Relaxed structures: GaAs0.4375P0.5625/GaAs0.875P0.125 on GaAs(001)

Each layer is strained to the substrate's lattice, and an alloy is one quasirandom cell.

A superlattice of the two layers (As30Ga48P18), relaxed in r2SCAN:
96
Lattice="7.9917 0 0 0 7.9917 0 0 0 33.047" pbc="T T T"
Ga 7.936 0.006 0.683
Ga 0.001 3.991 0.74
Ga 3.995 4.007 0.734
Ga 4.049 7.982 0.677
P 5.988 4.001 2.045
As 2.002 7.987 2.039
P 5.988 7.987 2.041
P 2.003 4.002 2.065
Ga 5.953 2.001 3.343
Ga 2.042 2.038 3.403
Ga 1.998 5.954 3.431
Ga 5.992 5.991 3.372
P 4.02 2.004 4.722
As 7.971 2.002 4.74
P 4.018 5.988 4.717
P 7.968 5.988 4.722
Ga 4.05 4 6.042
Ga 4.044 7.988 6.033
Ga 7.936 4.05 6.093
Ga 7.942 7.936 6.085
As 2.013 4.011 7.426
P 5.977 4.012 7.429
As 2.013 7.976 7.424
P 5.977 7.976 7.427
Ga 5.99 2.003 8.727
Ga 2 1.996 8.81
Ga 5.943 5.989 8.775
Ga 2.053 5.995 8.854
As 4.019 2.002 10.182
As 7.967 2.003 10.179
P 4.02 5.989 10.179
As 7.972 5.99 10.178
Ga 4.048 7.938 11.533
Ga 4.01 4.049 11.557
Ga 7.98 4 11.603
Ga 7.938 7.99 11.581
P 2.014 4.013 12.89
P 5.979 4.011 12.909
As 2.013 7.977 12.915
P 5.977 7.976 12.918
Ga 5.937 2.003 14.203
Ga 2.058 2.057 14.24
Ga 1.997 5.937 14.292
Ga 5.994 5.988 14.255
P 4.011 2.016 15.592
As 7.98 2.015 15.57
P 4.009 5.975 15.595
P 7.978 5.973 15.594
Ga 4.05 3.999 16.94
Ga -0.001 7.952 16.913
Ga 3.998 7.988 16.884
Ga 7.938 4.032 16.969
As 2.004 4 18.314
P 5.988 4.002 18.331
As 2.005 7.986 18.311
As 5.989 7.987 18.312
Ga 1.995 1.999 19.72
Ga 5.997 2.04 19.687
Ga 2.006 5.992 19.727
Ga 5.986 5.953 19.693
As 4.003 2.003 21.116
As 7.985 2.003 21.133
As 4.003 5.988 21.128
As 7.985 5.989 21.116
Ga 4.002 0.003 22.53
Ga 0.001 4.006 22.548
Ga 3.996 3.993 22.538
Ga 7.986 7.982 22.541
As 2.006 4.004 23.956
As 5.986 4.004 23.954
As 2.006 7.984 23.955
As 5.986 7.984 23.954
Ga 5.991 1.998 25.349
Ga 2 2.003 25.357
Ga 2.045 5.988 25.394
Ga 5.947 5.994 25.384
As 4.001 2.003 26.764
As 7.985 2.004 26.76
P 4.003 5.987 26.76
As 7.985 5.989 26.758
Ga 4.036 4.042 28.148
Ga 3.999 7.944 28.118
Ga 7.947 3.999 28.18
Ga 7.988 7.991 28.157
As 2.003 4.004 29.54
P 5.985 4.005 29.524
As 2.006 7.985 29.547
As 5.985 7.985 29.551
Ga 5.98 2.058 30.902
Ga 5.999 5.936 30.911
Ga 2.009 2.002 30.951
Ga 1.991 5.991 30.959
As 7.976 2.018 32.331
As 4.01 5.975 32.334
As 4.01 2.017 32.353
As 7.976 5.976 32.353
